Relaxed structures: I41/amd MoB(001) on Cmcm ZrSi2(021)

10 cells of MoB(001) on 3 of ZrSi2(021), with [1-10] along [1-12]; the film is strained by −1.4% and −4.6% in the plane and +2.9% along its normal. The learned potential PET-MAD placed the film on the substrate, for up to three pairs of terminations. DFT then relaxed up to 6 Å on each side of the interface, with the rest of the substrate held and the rest of the film rigid, and the same atoms of each slab alone.

The interface (60 B, 60 Mo, 48 Si and 24 Zr atoms), relaxed in r2SCAN+rVV10:
192
Lattice="-1.841 8.2624 0 -11.0461 0 0 0 0 38.4" pbc="T T F"
Si -9.202 4.925 6.725
Si -5.52 4.925 6.725
Si -1.838 4.925 6.725
Si -9.203 1.079 7.199
Si -5.52 1.079 7.199
Si -1.838 1.079 7.199
Zr -11.044 6.698 7.801
Zr -7.362 6.698 7.801
Zr -3.68 6.698 7.801
Zr -11.047 3.138 7.96
Zr -7.365 3.138 7.96
Zr -3.683 3.138 7.96
Si -11.043 0.389 8.666
Si -7.361 0.389 8.666
Si -3.679 0.389 8.666
Si -9.204 5.122 9.048
Si -5.522 5.122 9.048
Si -1.84 5.122 9.048
Si -9.206 2.916 9.975
Si -5.524 2.916 9.975
Si -1.842 2.916 9.975
Si -11.046 7.768 10.401
Si -7.364 7.768 10.401
Si -3.682 7.768 10.401
Zr -11.046 5.053 11.063
Zr -7.364 5.053 11.063
Zr -3.682 5.053 11.063
Zr -11.047 1.437 11.327
Zr -7.365 1.437 11.327
Zr -3.683 1.437 11.327
Si -9.205 6.973 11.998
Si -5.523 6.973 11.998
Si -1.841 6.973 11.998
Si -9.205 3.534 12.34
Si -5.523 3.534 12.34
Si -1.841 3.534 12.34
Si -9.205 1.34 13.299
Si -5.523 1.34 13.299
Si -1.841 1.34 13.299
Si -11.046 6.163 13.641
Si -7.364 6.163 13.641
Si -3.682 6.163 13.641
Zr -11.046 3.447 14.338
Zr -3.683 3.444 14.34
Zr -7.339 3.44 14.353
Zr -9.2 8.082 14.601
Zr -5.53 8.074 14.584
Zr -1.845 8.081 14.591
Si -5.51 5.347 15.325
Si -9.2 5.368 15.278
Si -1.867 5.371 15.303
Si -9.183 1.894 15.604
Si -1.887 1.9 15.604
Si -5.495 1.87 15.651
Si -3.719 7.934 16.55
Si -7.333 7.863 16.562
Si -11.042 7.95 16.615
Si -11.027 4.599 16.919
Si -7.344 4.493 16.993
Si -3.659 4.555 16.969
Zr -11.08 1.859 17.443
Zr -7.33 1.711 17.591
Zr -3.648 1.824 17.688
Zr -1.882 6.553 17.935
Zr -9.208 6.415 18.019
Zr -5.479 6.404 18.035
Si -9.226 3.64 18.338
Si -1.67 3.932 18.607
Si -5.587 3.649 18.66
Si -5.472 0.034 18.83
Si -1.788 0.257 18.802
Si -9.423 0.45 18.861
B -11.183 3.475 20.094
B -4.364 2.755 20.206
B -2.75 5.169 20.17
B -8.599 1.938 20.252
B -6.992 4.428 20.348
B -12.13 7.609 20.328
B -9.556 6.057 20.471
B -5.307 6.848 20.507
B -1.773 1.092 20.599
B -6.062 0.33 20.67
Mo -3.91 0.684 20.738
Mo -11.673 5.549 20.706
Mo -10.71 1.481 20.823
Mo -6.532 2.388 20.791
Mo -9.099 3.997 20.767
Mo -4.876 4.802 20.82
Mo -7.432 6.494 20.763
Mo -3.186 7.213 20.808
Mo -2.308 3.142 20.858
Mo -9.995 8.115 20.854
Mo -8.622 1.917 22.728
Mo -4.396 2.728 22.715
Mo -11.198 3.564 22.684
Mo -6.972 4.388 22.736
Mo -2.721 5.201 22.705
Mo -9.549 6.03 22.742
Mo -12.109 7.672 22.717
Mo -6.028 0.262 22.797
Mo -1.813 1.062 22.776
Mo -5.304 6.868 22.763
B -10.736 1.488 23.436
B -4.847 4.797 23.449
B -11.655 5.616 23.445
B -3.921 0.666 23.496
B -6.509 2.329 23.465
B -2.27 3.141 23.451
B -9.085 3.975 23.464
B -7.427 6.449 23.47
B -3.187 7.265 23.469
B -9.998 8.104 23.462
B -0.51 0.245 24.483
B -7.336 1.086 24.496
B -3.099 1.908 24.494
B -9.914 2.731 24.465
B -5.675 3.559 24.475
B -1.435 4.381 24.462
B -8.256 5.212 24.49
B -4.014 6.029 24.482
B -10.831 6.859 24.482
B -6.592 7.684 24.517
Mo -9.449 0.666 25.229
Mo -5.211 1.5 25.244
Mo -0.973 2.323 25.224
Mo -7.796 3.149 25.234
Mo -3.555 3.968 25.223
Mo -10.376 4.789 25.227
Mo -6.137 5.617 25.242
Mo -1.9 6.442 25.228
Mo -8.719 7.276 25.247
Mo -4.475 8.099 25.252
Mo -0.52 0.252 27.045
Mo -7.331 1.078 27.045
Mo -3.097 1.904 27.045
Mo -9.909 2.731 27.045
Mo -5.675 3.557 27.045
Mo -1.44 4.383 27.045
Mo -8.252 5.209 27.045
Mo -4.018 6.035 27.045
Mo -10.829 6.862 27.045
Mo -6.595 7.688 27.045
B -9.45 0.665 27.782
B -5.215 1.491 27.782
B -0.981 2.317 27.782
B -7.793 3.144 27.782
B -3.558 3.97 27.782
B -10.37 4.796 27.782
B -6.136 5.622 27.782
B -1.902 6.449 27.782
B -8.713 7.275 27.782
B -4.479 8.101 27.782
B -3.927 0.665 28.832
B -10.739 1.491 28.832
B -6.505 2.318 28.832
B -2.27 3.144 28.832
B -9.082 3.97 28.832
B -4.848 4.796 28.832
B -11.66 5.622 28.832
B -7.425 6.449 28.832
B -3.191 7.275 28.832
B -10.003 8.101 28.832
Mo -6.044 0.252 29.525
Mo -1.809 1.079 29.525
Mo -8.621 1.905 29.525
Mo -4.387 2.731 29.525
Mo -11.198 3.557 29.525
Mo -6.964 4.384 29.525
Mo -2.73 5.21 29.525
Mo -9.542 6.036 29.525
Mo -5.307 6.862 29.525
Mo -12.119 7.689 29.525
Mo -3.929 0.667 31.47
Mo -10.741 1.494 31.47
Mo -6.506 2.32 31.47
Mo -2.272 3.146 31.47
Mo -9.084 3.972 31.47
Mo -4.849 4.799 31.47
Mo -11.661 5.625 31.47
Mo -7.427 6.451 31.47
Mo -3.193 7.277 31.47
Mo -10.004 8.104 31.47
B -6.046 0.255 31.804
B -1.811 1.081 31.804
B -8.623 1.907 31.804
B -4.389 2.734 31.804
B -11.201 3.56 31.804
B -6.966 4.386 31.804
B -2.732 5.212 31.804
B -9.544 6.039 31.804
B -5.309 6.865 31.804
B -12.121 7.691 31.804

The strained slab of I41/amd MoB(001) alone (60 B and 60 Mo atoms), relaxed in r2SCAN+rVV10:
120
Lattice="-1.841 8.2624 0 -11.0461 0 0 0 0 25.6" pbc="T T F"
B -5.599 0.158 7.085
B -1.365 0.985 7.085
B -8.177 1.811 7.085
B -3.942 2.637 7.085
B -10.754 3.463 7.085
B -6.52 4.29 7.085
B -2.285 5.116 7.085
B -9.097 5.942 7.085
B -4.863 6.768 7.085
B -11.675 7.595 7.085
Mo -3.482 0.572 7.531
Mo -10.294 1.398 7.531
Mo -6.059 2.224 7.531
Mo -1.825 3.05 7.531
Mo -8.637 3.877 7.531
Mo -4.402 4.703 7.531
Mo -11.214 5.529 7.531
Mo -6.98 6.355 7.531
Mo -2.745 7.181 7.531
Mo -9.557 8.008 7.531
Mo -5.599 0.159 9.402
Mo -1.365 0.985 9.402
Mo -8.177 1.811 9.402
Mo -3.942 2.637 9.402
Mo -10.754 3.463 9.402
Mo -6.52 4.29 9.402
Mo -2.285 5.116 9.402
Mo -9.097 5.942 9.402
Mo -4.863 6.768 9.402
Mo -11.675 7.595 9.402
B -3.482 0.572 10.123
B -10.294 1.398 10.123
B -6.059 2.224 10.123
B -1.825 3.05 10.123
B -8.637 3.877 10.123
B -4.402 4.703 10.123
B -11.214 5.529 10.123
B -6.98 6.355 10.123
B -2.746 7.181 10.123
B -9.557 8.008 10.123
B -0.076 0.159 11.155
B -6.888 0.985 11.155
B -2.654 1.811 11.155
B -9.465 2.637 11.155
B -5.231 3.463 11.155
B -0.997 4.29 11.155
B -7.808 5.116 11.155
B -3.574 5.942 11.155
B -10.386 6.768 11.155
B -6.151 7.595 11.155
Mo -9.005 0.572 11.899
Mo -4.771 1.398 11.899
Mo -0.536 2.224 11.899
Mo -7.348 3.05 11.899
Mo -3.114 3.877 11.899
Mo -9.925 4.703 11.899
Mo -5.691 5.529 11.899
Mo -1.457 6.355 11.899
Mo -8.269 7.182 11.899
Mo -4.034 8.008 11.899
Mo -0.076 0.159 13.71
Mo -6.888 0.985 13.71
Mo -2.653 1.811 13.71
Mo -9.465 2.637 13.71
Mo -5.231 3.463 13.71
Mo -0.996 4.29 13.71
Mo -7.808 5.116 13.71
Mo -3.574 5.942 13.71
Mo -10.386 6.768 13.71
Mo -6.151 7.595 13.71
B -9.006 0.571 14.447
B -4.772 1.398 14.447
B -0.537 2.224 14.447
B -7.349 3.05 14.447
B -3.115 3.876 14.447
B -9.926 4.703 14.447
B -5.692 5.529 14.447
B -1.458 6.355 14.447
B -8.27 7.181 14.447
B -4.035 8.008 14.447
B -3.484 0.572 15.497
B -10.295 1.398 15.497
B -6.061 2.224 15.497
B -1.827 3.05 15.497
B -8.639 3.877 15.497
B -4.404 4.703 15.497
B -11.216 5.529 15.497
B -6.982 6.355 15.497
B -2.747 7.182 15.497
B -9.559 8.008 15.497
Mo -5.6 0.159 16.19
Mo -1.366 0.985 16.19
Mo -8.177 1.812 16.19
Mo -3.943 2.638 16.19
Mo -10.755 3.464 16.19
Mo -6.52 4.29 16.19
Mo -2.286 5.117 16.19
Mo -9.098 5.943 16.19
Mo -4.864 6.769 16.19
Mo -11.675 7.595 16.19
Mo -3.485 0.574 18.135
Mo -10.297 1.4 18.135
Mo -6.063 2.227 18.135
Mo -1.828 3.053 18.135
Mo -8.64 3.879 18.135
Mo -4.406 4.705 18.135
Mo -11.218 5.532 18.135
Mo -6.983 6.358 18.135
Mo -2.749 7.184 18.135
Mo -9.561 8.01 18.135
B -5.602 0.162 18.469
B -1.368 0.988 18.469
B -8.179 1.814 18.469
B -3.945 2.64 18.469
B -10.757 3.466 18.469
B -6.522 4.293 18.469
B -2.288 5.119 18.469
B -9.1 5.945 18.469
B -4.865 6.771 18.469
B -11.677 7.598 18.469
